Relaxed structures: Pm-3m KZnF3(100) on Pnma LaAsTe(001)

2 cells of KZnF3(100) on 1 of LaAsTe(001), with [010] along [010]; the film is strained by +3.7% and −2.1% in the plane and −0.3% along its normal. The learned potential PET-MAD placed the film on the substrate, for up to three pairs of terminations. DFT then relaxed up to 6 Å on each side of the interface, with the rest of the substrate held and the rest of the film rigid, and the same atoms of each slab alone.

The interface (10 As, 30 F, 10 K, 10 La, 10 Te and 10 Zn atoms), relaxed in r2SCAN+rVV10:
80
Lattice="4.1834 0 0 0 7.8981 0 0 0 57.6" pbc="T T F"
Te 1.048 3.256 6.536
La 3.146 5.448 7.123
As 3.135 0.599 7.758
As 1.047 7.234 8.67
La 1.046 2.127 9.82
Te 3.138 4.531 10.066
Te 3.138 0.729 11.937
La 1.046 6.134 11.883
As 1.046 3.251 13.099
As 3.138 4.647 13.898
La 3.138 1.764 15.113
Te 1.046 7.169 15.059
Te 1.046 3.22 17.117
La 3.138 5.713 17.064
As 3.138 0.698 18.279
As 1.046 7.2 19.078
Te 3.138 4.678 20.24
La 1.046 2.185 20.293
La 1.046 6.134 22.244
Te 3.138 0.729 22.297
As 1.046 3.251 23.459
As 3.138 4.647 24.258
Te 1.046 7.169 25.42
La 3.138 1.764 25.473
La 3.138 5.72 27.403
Te 1.047 3.214 27.488
As 3.14 0.694 28.62
As 1.048 7.195 29.469
Te 3.142 4.586 30.502
La 1.052 2.124 30.701
F 3.147 1.56 32.088
Zn 3.152 4.061 32.943
F 1.058 0.1 33.029
F 1.053 3.385 33.022
Zn 3.15 7.762 32.997
F 3.152 5.963 33.596
F 3.148 3.69 34.913
F 3.15 0.285 34.994
K 1.059 1.932 35.103
K 1.06 5.934 35.065
Zn 3.151 3.943 36.949
F 3.152 5.921 36.884
Zn 3.151 0.014 36.977
F 1.059 3.977 36.967
F 1.06 7.869 37.009
F 3.152 1.989 37.109
F 3.152 0.009 38.978
K 1.06 1.984 38.978
F 3.152 3.958 38.978
K 1.06 5.933 38.978
F 1.06 0.009 40.99
Zn 3.152 0.009 40.99
F 3.152 1.984 40.99
F 1.06 3.958 40.99
Zn 3.152 3.958 40.99
F 3.152 5.933 40.99
F 3.152 0.009 43.002
K 1.06 1.984 43.002
F 3.152 3.958 43.002
K 1.06 5.933 43.002
F 1.06 0.009 45.014
Zn 3.152 0.009 45.014
F 3.152 1.984 45.014
F 1.06 3.958 45.014
Zn 3.152 3.958 45.014
F 3.152 5.933 45.014
F 3.151 0.008 47.022
K 1.058 1.98 46.982
F 3.151 3.957 47.022
K 1.058 5.929 46.982
F 1.055 0.007 48.996
Zn 3.147 0.01 49.045
F 3.147 1.986 48.99
F 1.055 3.957 48.996
Zn 3.147 3.959 49.045
F 3.147 5.935 48.99
K 1.058 1.983 50.847
K 1.058 5.932 50.847
F 3.147 0.009 51.025
F 3.147 3.958 51.025

The strained slab of Pm-3m KZnF3(100) alone (30 F, 10 K and 10 Zn atoms), relaxed in r2SCAN+rVV10:
50
Lattice="4.1834 0 0 0 7.8981 0 0 0 32" pbc="T T F"
F 3.15 2.021 6.907
F 3.151 5.97 6.904
F 1.06 0.046 7.054
Zn 3.151 0.046 7.063
F 1.059 3.995 7.053
Zn 3.151 3.996 7.063
F 3.153 0.043 9.032
K 1.062 2.022 8.974
F 3.152 3.995 9.032
K 1.058 5.969 8.976
F 1.062 0.044 11.029
Zn 3.154 0.044 11.041
F 3.153 2.018 11.023
F 1.062 3.993 11.029
Zn 3.154 3.993 11.041
F 3.154 5.967 11.025
F 3.157 0.043 13.038
K 1.065 2.017 13.038
F 3.157 3.992 13.038
K 1.065 5.966 13.038
F 1.065 0.043 15.05
Zn 3.157 0.043 15.05
F 3.157 2.017 15.05
F 1.065 3.992 15.05
Zn 3.157 3.992 15.05
F 3.157 5.966 15.05
F 3.157 0.043 17.061
K 1.065 2.017 17.061
F 3.157 3.992 17.061
K 1.065 5.966 17.061
F 1.065 0.043 19.073
Zn 3.157 0.043 19.073
F 3.157 2.017 19.073
F 1.065 3.992 19.073
Zn 3.157 3.992 19.073
F 3.157 5.966 19.073
K 1.063 2.013 21.042
K 1.063 5.962 21.042
F 3.156 0.041 21.081
F 3.156 3.99 21.081
F 3.152 2.02 23.05
F 3.152 5.969 23.05
F 1.06 0.041 23.055
Zn 3.151 0.044 23.105
F 1.06 3.99 23.055
Zn 3.151 3.993 23.105
K 1.062 2.016 24.907
K 1.062 5.965 24.907
F 3.152 0.042 25.084
F 3.152 3.991 25.084

The interface (10 As, 30 F, 10 K, 10 La, 10 Te and 10 Zn atoms), relaxed in r2SCAN+rVV10:
80
Lattice="4.1834 0 0 0 7.8981 0 0 0 60.48" pbc="T T F"
Te 1.048 3.256 7.747
La 3.146 5.448 8.334
As 3.135 0.599 8.968
As 1.047 7.234 9.881
La 1.046 2.127 11.031
Te 3.138 4.531 11.277
Te 3.138 0.729 13.147
La 1.046 6.134 13.094
As 1.046 3.251 14.309
As 3.138 4.647 15.108
La 3.138 1.764 16.323
Te 1.046 7.169 16.27
Te 1.046 3.22 18.328
La 3.138 5.713 18.274
As 3.138 0.698 19.489
As 1.046 7.2 20.288
La 1.046 2.185 21.503
Te 3.138 4.678 21.45
Te 3.138 0.729 23.508
La 1.046 6.134 23.454
As 1.046 3.251 24.669
As 3.138 4.647 25.468
Te 1.046 7.169 26.63
La 3.138 1.764 26.684
Te 1.045 3.258 28.608
La 3.137 5.724 28.664
As 3.136 0.675 29.913
As 1.046 7.188 30.805
La 1.043 2.295 31.707
Te 3.135 4.639 31.754
F 1.039 1.827 34.157
K 3.125 7.218 34.298
F 1.036 5.488 34.639
K 3.128 3.713 34.862
F 1.037 7.599 36.34
Zn 1.037 1.615 36.374
F 3.129 1.585 36.365
Zn 1.036 5.603 36.541
F 1.036 3.547 36.603
F 3.128 5.612 36.646
F 1.036 1.571 38.463
K 3.128 3.571 38.53
F 1.036 5.618 38.505
K 3.128 7.583 38.49
Zn 1.036 1.619 40.49
F 3.127 1.619 40.49
F 1.036 3.594 40.49
Zn 1.036 5.568 40.49
F 3.127 5.568 40.49
F 1.036 7.543 40.49
F 1.036 1.619 42.502
K 3.127 3.594 42.502
F 1.036 5.568 42.502
K 3.127 7.543 42.502
Zn 1.036 1.619 44.514
F 3.127 1.619 44.514
F 1.036 3.594 44.514
Zn 1.036 5.568 44.514
F 3.127 5.568 44.514
F 1.036 7.543 44.514
F 1.036 1.619 46.526
K 3.127 3.594 46.526
F 1.036 5.568 46.526
K 3.127 7.543 46.526
Zn 1.033 1.621 48.527
F 3.125 1.62 48.529
F 1.032 3.596 48.53
Zn 1.033 5.57 48.527
F 3.125 5.569 48.529
F 1.032 7.545 48.53
F 1.032 1.619 50.532
F 1.032 5.568 50.532
K 3.122 3.594 50.593
K 3.122 7.543 50.593
Zn 1.029 1.621 52.511
F 3.121 1.622 52.512
Zn 1.029 5.571 52.511
F 3.121 5.571 52.512
F 1.028 3.594 52.647
F 1.028 7.543 52.647

The strained slab of Pm-3m KZnF3(100) alone (30 F, 10 K and 10 Zn atoms), relaxed in r2SCAN+rVV10:
50
Lattice="4.1834 0 0 0 7.8981 0 0 0 32" pbc="T T F"
F 1.025 1.594 6.916
F 1.025 5.543 6.916
K 3.116 3.568 7.094
K 3.116 7.517 7.094
Zn 1.024 1.595 8.897
F 3.117 1.593 8.943
F 1.025 3.569 8.949
Zn 1.024 5.544 8.897
F 3.117 5.542 8.943
F 1.025 7.518 8.949
F 1.027 1.593 10.92
F 1.027 5.542 10.92
K 3.12 3.568 10.958
K 3.12 7.517 10.958
Zn 1.028 1.595 12.927
F 3.12 1.595 12.927
F 1.028 3.569 12.927
Zn 1.028 5.544 12.927
F 3.12 5.544 12.927
F 1.028 7.518 12.927
F 1.028 1.595 14.939
K 3.12 3.569 14.939
F 1.028 5.544 14.939
K 3.12 7.518 14.939
Zn 1.028 1.595 16.951
F 3.12 1.595 16.951
F 1.028 3.569 16.951
Zn 1.028 5.544 16.951
F 3.12 5.544 16.951
F 1.028 7.518 16.951
F 1.028 1.595 18.963
K 3.12 3.569 18.963
F 1.028 5.544 18.963
K 3.12 7.518 18.963
Zn 1.025 1.597 20.964
F 3.117 1.595 20.966
F 1.025 3.571 20.967
Zn 1.025 5.546 20.964
F 3.117 5.544 20.966
F 1.025 7.52 20.967
F 1.024 1.595 22.969
K 3.115 3.569 23.03
F 1.024 5.544 22.969
K 3.115 7.518 23.03
Zn 1.022 1.597 24.948
F 3.114 1.597 24.949
Zn 1.022 5.546 24.948
F 3.114 5.546 24.949
F 1.02 3.57 25.084
F 1.02 7.519 25.084
